Relaxed structures: amorphous Ge24Te44S32

A learned potential made each cell by melting and quenching, and DFT then relaxed it at 0 K.

A cell of the glass, with its volume free (24 Ge, 32 S and 44 Te atoms), relaxed in r2SCAN+rVV10:
100
Lattice="14.7582 0 0 0 14.7582 0 0 0 14.7582" pbc="T T T"
Te 4.615 14.326 0.086
Te 6.663 1.792 0.474
Te 3.232 7.983 0.731
Te 6.495 9.755 0.809
S 13.788 3.378 0.938
Ge 0.692 7.532 0.944
Te 11.164 6.415 1.194
S 14.486 9.563 1.178
S 12.81 12.524 1.26
Ge 12.179 1.935 1.5
S 7.44 5.124 1.532
Ge 10.588 12.321 1.468
S 10.225 2.941 1.954
Ge 13.165 5.09 2.243
Ge 6.071 3.501 2.335
Te 3.63 4.332 2.443
Te 10.539 9.915 2.386
S 9.593 14.122 2.355
S 1.192 12.473 2.694
S 0.268 6.241 2.758
Te 5.558 14.057 2.761
Te 6.689 7.967 3.019
Ge 0.809 10.264 2.996
Te 4.561 11.371 2.963
S 12.99 0.728 3.178
Te 2.97 8.735 3.372
Ge 11.067 14.622 3.983
Ge 10.614 3.36 4.106
Te 3.087 0.789 4.242
S 6.825 2.541 4.18
S 12.634 4.371 4.314
S 14.182 10.117 4.744
Ge 1.644 13.416 4.711
Te 6.046 9.979 4.885
S 1.284 2.4 5.086
S 9.411 4.983 5.05
Te 8.5 11.764 5.203
S 10.212 1.511 5.273
Te 11.302 12.603 5.541
Ge 7.363 4.213 5.573
Te 5.978 6.386 5.713
Te 9.68 9.237 5.808
S 14.511 13.931 5.817
Te 2.875 11.765 6.306
Ge 0.837 10.176 6.492
Ge 0.2 1.24 6.586
Te 12.516 7.6 6.567
S 13.015 2.225 7.168
Te 4.668 2.912 7.24
Te 1.706 7.831 7.163
S 7.057 3.12 7.52
Te 8.108 7.764 7.466
S 14.296 11.076 8.082
Te 11.521 5.633 8.271
Ge 12.788 9.488 8.431
Te 8.331 14.289 8.379
Te 3.933 5.228 8.519
S 10.725 14.601 8.549
S 1.089 1.231 8.668
Te 6.53 11.134 8.707
Ge 14.051 2.511 9.134
Te 10.815 11.013 9.081
Te 5.234 8.758 9.54
Te 2.502 9.032 9.52
S 9.812 3.228 9.628
Te 14.699 4.959 9.682
Te 3.695 13.79 9.724
Ge 10.829 1.318 10.238
Te 9.415 8.85 10.183
Ge 11.507 7.226 10.342
S 13.411 8.392 10.293
Te 7.478 6.138 10.638
Te 2.452 4.43 10.713
Ge 5.426 12.213 10.81
Ge 7.793 0.036 10.904
S 12.906 1.697 10.915
Te 6.266 2.12 11.184
Ge 8.286 3.787 11.187
S 9.745 0.375 11.951
Te 3.001 0.451 11.968
Te 0.16 11.477 11.984
Te 12.552 12.828 11.971
S 11.321 5.948 12.123
S 6.99 13.1 12.136
Te 4.331 10.298 12.254
Te 5.281 5.439 12.927
Ge 1.528 13.347 13.092
S 9.144 3.865 13.275
S 11.952 9.373 13.337
Te 14.753 6.537 13.447
Ge 12.279 7.205 13.751
Te 8.167 8.223 13.899
Ge 7.165 4.175 14.246
S 9.616 11.973 14.238
Ge 13.045 13.891 14.292
S 11.654 0.878 14.372
Te 3.287 4.035 14.488
Te 3.173 11.819 14.509
S 0.394 14.664 14.485
Ge 10.104 9.788 14.584

A cell of the glass, with its volume free (24 Ge, 32 S and 44 Te atoms), relaxed in r2SCAN+rVV10:
100
Lattice="14.6945 0 0 0 14.6945 0 0 0 14.6945" pbc="T T T"
Te 6.575 7.218 0.049
Te 10.154 9.632 0.019
S 4.527 14.375 -0.001
Ge 9.514 13.755 0.09
S 7.624 4.067 0.376
Ge 12.834 4.681 0.491
Ge 0.574 2.052 0.589
Ge 7.963 1.953 1.048
S 13.134 2.576 1.153
S 10.938 5.751 1.176
S 14.159 6.218 1.402
Te 2.88 7.273 1.569
Te 4.596 10.425 1.571
Ge 1.434 5.14 1.658
Te 8.405 8.357 1.736
Ge 9.376 4.31 1.768
Te 13.383 12.619 1.814
Te 1.577 12.753 1.838
S 10.032 2.186 1.862
Te 13.54 9.87 1.856
Ge 4.591 13.255 2.041
Te 7.205 11.985 2.323
Te 9.758 13.481 2.626
S 6.54 1.591 2.719
Te 1.74 1.211 2.773
Te 4.464 6.742 3.725
S 8.525 4.809 3.814
Te 1.258 3.76 3.86
Te 0.396 9.518 4.091
Ge 7.49 2.857 4.33
Te 10.964 8.889 4.703
Te 12.524 0.073 4.797
Te 3.952 11.134 4.913
Ge 6.502 11.508 4.902
S 4.686 0.242 4.961
S 7.558 9.523 5.04
Te 11.42 11.597 5.119
S 8.85 1.405 5.356
Te 13.405 7.745 5.387
Te 11.586 4.363 5.543
S 5.825 3.642 5.586
Te 0.801 14.054 5.604
Te 2.653 6.119 5.683
Ge 3.36 13.445 6.067
S 7.426 12.961 6.338
Ge 4.99 1.787 6.531
Ge 10.083 2.615 6.774
Te 10.032 6.832 7.147
S 5.961 7.062 7.247
Te 2.207 8.454 7.154
Ge 7.19 8.935 7.179
S 2.948 2.206 7.335
Te 12.147 0.913 7.357
Te 13.477 3.473 7.423
Te 0.244 12.082 7.437
Te 10.64 12.024 7.728
S 6.461 1.213 8.094
Ge 6.18 13.704 8.118
S 5.758 10.308 8.193
S 4.005 13.258 8.235
Ge 4.529 8.422 8.347
S 9.063 8.772 8.312
S 8.99 3.118 8.666
Te 12.495 10.253 8.781
S 4.806 4.521 9.007
Ge 9.516 5.242 9.191
Ge 3.393 2.837 9.454
Te 1.299 6.045 9.458
Te 0.179 13.544 9.818
S 1.207 9.701 9.883
S 11.552 5.42 10.17
Te 9.735 14.216 10.166
Te 7.331 12.879 10.346
Te 1.099 3.496 10.527
S 4.566 8.284 10.574
Ge 5.828 4.684 10.991
Te 7.93 6.194 11.049
Te 11.124 9.473 11.017
S 12.469 1.832 11.105
Ge 1.152 11.508 11.14
Te 4.225 1.14 11.242
Ge 3.034 6.832 11.338
Ge 0.017 8.273 11.485
Te 6.632 2.356 11.695
Ge 11.721 3.875 11.751
Ge 10.596 1.087 12.16
Te 3.436 12.048 12.255
S 4.23 5.293 12.457
Te 12.021 11.536 12.587
S 9.85 3.151 12.723
S 1.821 7.753 12.928
S 13.206 4.996 13.001
Te 0.648 0.438 13.224
Te 14.554 10.662 13.259
Te 8.546 11.616 13.633
Te 5.328 9.473 13.757
S 11.398 14.635 13.929
S 7.8 0.41 14.16
Ge 2.51 13.566 14.171
S 1.764 3.801 14.589

A cell of the glass, with its volume free (24 Ge, 32 S and 44 Te atoms), relaxed in r2SCAN+rVV10:
100
Lattice="14.7432 0 0 0 14.7432 0 0 0 14.7432" pbc="T T T"
Te 11.005 11.97 0.091
Te 8.359 0.915 0.347
Te 7.478 12.087 0.454
Te 8.061 3.644 0.592
Te 12.563 9.742 0.578
S 14.151 13.857 0.654
Te 2.278 9.316 0.834
Ge 12.621 0.648 1.196
S 9.624 8.096 1.447
Te 2.882 0.974 1.648
S 11.358 4.914 1.661
Te 1.876 4.872 1.943
Ge 4.401 4.178 2.118
Te 10.957 13.691 2.271
S 13.622 2.131 2.572
Te 6.609 13.428 2.721
Ge 10.721 6.732 2.808
Te 1.854 7.455 2.839
Te 6.133 5.922 2.899
Te 3.423 13.223 3.015
Ge 11.989 3.493 3.268
Te 5.954 9.189 3.329
Ge 8.539 8.63 3.396
S 10.092 2.296 3.51
S 4.852 2.463 3.587
S 12.608 7.714 3.559
Te 0.636 13.49 3.929
Te 14.45 10.805 3.987
Ge 6.989 11.361 4.343
S 9.226 6.688 4.458
Te 9.531 10.75 4.58
Te 3.505 10.787 4.862
S 1.356 2.382 5.045
S 12.878 4.299 5.159
Ge 3.506 2.93 5.279
Ge 10.267 1.167 5.437
Ge 5.69 5.58 5.415
Ge 12.912 6.549 5.426
Te 11.902 13.841 5.688
S 3.543 5.08 5.84
S 7.157 3.967 5.974
Te 7.95 0.109 6.096
S 0.27 6.869 6.142
S 13.753 10.43 6.248
Te 5.552 11.724 6.484
S 6.092 7.448 6.579
Te 1.743 13.483 6.607
Ge 0.943 1.239 6.972
S 11.423 7.213 6.954
S 10.448 2.675 7.072
Te 4.551 1.393 7.216
Ge 0.287 8.836 7.272
S 13.617 1.821 7.542
Ge 6.296 3.303 7.897
Te 2.787 9.222 7.892
Ge 12.59 14.593 8.094
Ge 9.13 1.231 8.198
S 8.709 6.061 8.328
Te 8.314 10.714 8.527
Ge 6.555 6.542 8.592
Te 2.444 2.375 8.775
Te 11.106 10.743 8.804
Ge 12.548 6.986 8.871
S 13.682 5.059 8.977
S 5.216 4.812 9.096
S 13.962 8.675 9.242
Te 14.326 12.991 9.28
S 7.647 2.42 9.407
Te 3.132 13.121 9.504
Te 5.796 13.826 9.655
Te 10.607 14.642 9.868
S 5.934 8.106 10.004
Ge 9.577 5.708 10.347
S 10.51 3.685 10.47
Te 2.442 9.554 10.613
Ge 12.694 4.09 10.719
S 11.216 7.223 10.663
S 13.606 2.053 10.878
Te 7.432 11.393 11.045
Ge 2.073 0.348 11.168
Te 1.603 7.099 11.462
Te 11.673 10.724 11.471
Te 13.021 13.169 11.695
S 8.042 5.619 11.945
Ge 7.003 7.624 11.937
S 3.973 1.427 12.015
Ge 5.58 14.652 12.168
Te 8.046 0.756 12.387
Te 8.743 9.421 12.551
Te 3.709 5.706 12.709
S 13.228 4.777 12.789
Te 1.989 13.002 13.027
Ge 13.602 2.566 13.068
Te 5.204 7.707 13.786
Te 4.924 12.689 13.813
S 0.893 2.249 13.861
Te 0.109 9.158 13.888
S 11.817 1.66 14.096
Te 5.436 3.444 14.582
Ge 1.254 0.139 14.658

A cell of the glass, with its volume free (24 Ge, 32 S and 44 Te atoms), relaxed in r2SCAN+rVV10:
100
Lattice="14.787 0 0 0 14.787 0 0 0 14.787" pbc="T T T"
S 3.166 4.48 0.149
Ge 3.528 6.704 0.065
Te 10.791 6.631 0.243
Te 12.396 8.879 0.308
Te 5.756 9.66 0.377
Ge 9.51 12.065 0.496
S 11.526 13.017 0.587
S 2.504 14.26 0.745
S 9.459 1.657 1.103
Ge 2.095 12.044 1.092
Ge 7.714 0.288 1.205
Te 5.782 7.069 1.33
S 9.563 9.965 1.264
Te 1.647 7.869 1.481
S 14.522 4.355 1.712
S 14.051 0.679 1.927
S 8.123 13.023 1.974
S 0.101 11.783 2.119
Ge 1.423 0.437 2.435
S 5.928 0.981 2.391
S 2.599 2.309 2.805
S 7.636 4.174 2.886
Ge 9.286 2.691 3.094
Te 3.609 11.279 3.09
Te 13.417 7.695 3.276
Ge 1.129 3.877 3.42
Te 11.47 3.861 3.789
Te 2.649 5.984 3.949
Ge 1.304 12.136 3.995
Te 7.93 8.843 4.154
Te 11.85 9.771 4.214
Te 8.726 5.912 4.306
Ge 6.672 1.267 4.509
S 1.46 14.324 4.452
S 8.871 1.091 4.642
Te 12.706 1.711 5.1
Te 7.043 11.398 5.437
S 5.922 3.126 5.544
Te 6.013 7.264 5.479
Te 14.588 3.576 5.677
Te 0.209 7.41 5.684
S 0.109 11.225 5.665
Te 4.115 9.383 5.896
Te 10.222 8.39 6.007
S 5.753 14.607 5.959
Te 9.531 12.466 6.112
Te 3.533 5.278 6.589
Ge 5.112 1.678 7.069
S 2.902 1.952 7.196
Te 13.045 8.755 7.226
Te 3.415 12.641 7.302
Ge 0.859 12.261 7.507
Te 10.919 4.434 7.706
S 0.179 14.416 7.682
Ge 2.322 0.039 8.188
Te 7.031 9.941 8.194
Te 2.12 6.783 8.369
Ge 4.337 8.462 8.433
Ge 9.146 11.494 8.494
Te 10.344 6.63 9.209
S 12.056 13.611 9.241
S 9.728 1.433 9.284
S 10.741 10.187 9.343
Te 6.275 1.861 9.412
Te 6.698 5.942 9.743
Te 12.919 7.443 9.72
Ge 11.255 2.978 9.84
Te 0.184 11.08 9.784
Ge 12.386 11.562 10.042
S 8.451 13.051 9.973
Te 3.18 10.251 10.196
Ge 10.246 14.315 10.301
S 13.257 2.146 10.438
Te 2.254 0.254 10.778
Te 6.914 8.577 10.775
Ge 4.149 1.973 10.905
Te 5.461 11.697 10.866
S 3.257 4.003 10.976
Ge 4.955 5.359 11.606
S 10.845 4.118 11.732
Ge 12.882 3.369 12.301
S 12.158 11.294 12.282
Te 3.697 7.524 12.389
S 10.545 14.724 12.478
Te 14.472 5.383 12.714
Te 9.173 7.547 12.904
Te 6.608 4.075 13.194
Ge 12.099 13.291 13.223
S 14.204 14.012 13.232
S 8.589 11.643 13.297
Te 7.113 0.151 13.401
Te 4.623 12.565 13.422
Te 4.954 1.884 13.544
Te 2.231 11.055 13.477
S 1.249 2.069 13.868
Te 0.116 8.659 14.016
S 12.397 2.326 14.218
Ge 8.202 9.592 14.252
Ge 14.175 1.056 14.53
Ge 0.969 4.167 14.629

A cell of the glass, with its volume free (24 Ge, 32 S and 44 Te atoms), relaxed in r2SCAN+rVV10:
100
Lattice="14.5876 0 0 0 14.5876 0 0 0 14.5876" pbc="T T T"
Te 0.66 13.461 0.273
Te 10.699 5.811 0.517
Ge 2.038 6.295 0.732
Te 10.922 9.994 0.83
Te 10.84 13.686 0.984
Te 8.343 8.748 1.059
Ge 12.995 6.811 1.2
Te 1.924 8.871 1.17
Te 6.178 10.593 1.341
Te 10.485 1.852 1.591
Te 3.919 12.844 1.775
Te 4.383 6.052 1.899
Te 7.41 4.102 2.141
Te 0.149 5.08 2.089
Te 2.899 2.214 2.631
Te 12.48 8.865 2.741
Te 5.264 0.441 2.802
Te 8.052 13.693 2.798
Te 10.014 4.698 2.983
Te 13.464 1.649 3.072
Te 0.271 11.752 3.607
Te 7.321 11.351 3.933
S 6.611 7.205 4.121
Ge 2.822 12.237 4.11
S 3.428 5.561 4.432
Te 12.119 14.266 4.495
S 0.526 7.848 4.589
Te 1.188 1.641 4.691
Te 6.674 3.232 4.654
Te 9.833 1.23 4.831
S 9.767 8.834 4.847
S 3.362 10.139 4.808
Ge 5.467 5.527 5.173
Ge 1.173 9.908 5.18
Ge 7.978 7.854 5.725
S 14.171 4.838 5.885
S 8.815 12.194 6.106
S 12.137 11.173 6.328
Te 2.928 13.754 6.256
Ge 10.005 10.421 6.443
Te 10.935 3.079 6.642
Ge 0.155 6.88 6.571
S 8.915 6.137 6.787
S 6.633 9.225 6.881
S 12.685 7.727 7.303
Te 6.792 14.504 7.27
S 5.276 5.726 7.419
S 0.88 10.191 7.403
Te 5.075 2.054 7.574
Ge 13.29 9.904 7.722
Te 4.888 12.542 7.723
S 14.466 1.662 7.756
Ge 14.387 3.896 7.926
Ge 7.347 5.774 8.292
S 9.963 9.3 8.391
Te 10.479 1.15 8.512
Ge 1.547 6.708 8.65
S 1.814 4.467 8.74
Ge 7.783 9.206 8.769
Te 3.656 8.136 9.092
S 13.72 13.416 9.13
Ge 12.964 0.986 9.322
S 8.107 3.948 9.286
Te 12.32 4.439 9.327
Ge 12.453 7.115 9.698
Ge 6.141 2.996 9.763
S 10.197 12.633 9.762
S 7.31 7.343 9.91
S 13.091 10.153 9.945
S 7.127 10.897 10.034
S 0.129 7.324 10.229
Ge 12.318 12.214 10.342
S 4.746 4.571 10.546
Te 2.003 13.04 10.919
S 6.667 1.259 11.041
Te 2.319 9.678 11.107
Ge 9.062 11.253 11.139
Te 1.659 1.279 11.484
Ge 13.604 1.236 11.763
S 10.14 9.419 11.833
S 10.217 0.67 12.094
Te 4.515 13.084 12.085
S 12.419 12.09 12.564
Ge 4.582 4.801 12.78
Te 4.304 10.405 12.842
Te 2.014 5.221 12.92
Te 8.273 8.189 12.854
S 8.058 12.186 12.915
Ge 7.091 2.223 13.016
Te 12.826 3.46 12.97
S 8.71 3.777 13.081
Te 13.541 7.513 13.328
Ge 10.511 2.43 13.531
Ge 9.129 14.006 13.586
Ge 12.975 14.102 13.58
Te 5.439 6.987 13.845
S 5.194 2.979 13.942
Te 0.069 9.963 13.97
S 7.395 0.548 14.452
Te 1.899 1.284 14.471

A cell of the glass, with its volume free (24 Ge, 32 S and 44 Te atoms), relaxed in r2SCAN+rVV10:
100
Lattice="14.5782 0 0 0 14.5782 0 0 0 14.5782" pbc="T T T"
Te 11.047 2.525 0.116
Te 0.803 9.049 0.264
Te 6.519 1.125 0.538
S 4.697 8.29 0.522
S 12.952 13.593 0.639
Te 12.722 6.464 0.733
Te 8.314 7.366 0.802
Te 10.793 10.215 0.881
S 3.646 11.735 0.935
Ge 10.908 12.792 1.134
Te 2.824 5.311 1.251
Ge 5.871 11.451 1.304
Te 5.619 5.257 1.664
Te 1.259 0.897 1.888
Te 9.217 2.994 2.084
Te 14.217 4.679 2.303
Te 6.936 13.474 2.525
Te 5.247 2.552 2.584
Te 3.722 14.43 2.594
S 0.512 11.966 2.901
Te 6.315 9.548 3.037
Te 2.323 8.445 3.275
Te 10.465 13.628 3.542
Te 10.939 4.595 3.713
Ge 0.177 14.043 3.772
Te 12.511 0.857 4.044
Te 12.989 8.569 4.207
Te 10.626 10.147 4.226
Ge 1.639 10.723 4.403
Te 8.686 6.017 4.519
Te 7.575 11.188 4.936
Te 0.517 2.861 5.026
Te 4.248 7.654 5.132
Ge 3.314 13.77 5.13
Te 3.205 5.07 5.226
Te 14.004 5.429 5.153
S 3.522 11.537 5.297
Ge 9.648 8.143 5.64
S 1.249 14.368 5.737
Te 6.314 3.491 5.832
Ge 14.4 10.059 5.87
S 13.326 12.008 6.132
S 8.562 0.524 6.241
S 4.869 0.134 6.313
Te 7.503 9.092 6.785
Ge 8.281 2.55 7.27
S 0.529 8.521 7.319
Te 11.575 7.84 7.414
Te 10.758 3.538 7.517
Te 6.323 5.62 7.632
S 9.866 11.985 7.655
Te 3.251 4.619 7.944
Ge 12.057 12.415 7.901
Ge 9.712 14.207 7.914
S 11.913 0.067 7.974
Te 0.773 3.068 8.063
Te 13.474 5.132 8.099
Ge 4.283 13.869 8.497
S 6.298 12.547 8.7
S 3.523 8.486 9.119
S 1.834 11.552 9.148
Ge 1.451 9.354 9.199
S 4.937 1.419 9.438
Te 9.838 7.404 9.515
S 0.336 0.015 9.605
Ge 9.81 4.782 9.582
S 12.809 11.342 9.691
S 8.861 0.446 9.817
Te 7.281 4.078 9.956
Ge 0.12 12.449 10.247
Ge 7.439 13.361 10.36
Te 14.27 8.348 10.786
Te 1.723 3.534 10.933
S 8.687 11.637 11.083
S 11.157 3.943 11.178
Ge 4.035 8.442 11.293
Ge 1.195 1.057 11.417
Te 6.543 7.808 11.504
Ge 4.832 0.959 11.565
S 11.537 14.025 11.664
S 8.052 2.665 12.168
S 3.456 10.401 12.168
S 6.322 13.983 12.219
S 3.047 6.697 12.315
S 2.948 14.544 12.331
S 0.234 12.242 12.461
Ge 10.178 12.435 12.52
Ge 0.981 7.389 12.804
Ge 9.748 3.904 12.926
S 14.191 1.249 12.985
Ge 13.264 13.784 13.024
Te 5.402 3.143 13.105
Te 9.656 6.531 13.121
S 11.389 10.644 13.084
Te 14.003 5.328 13.185
Ge 6.573 8.721 13.939
S 6.874 10.935 13.942
Te 2.703 3.089 14.204
Ge 3.237 9.866 14.344
S 9.307 13.475 14.294
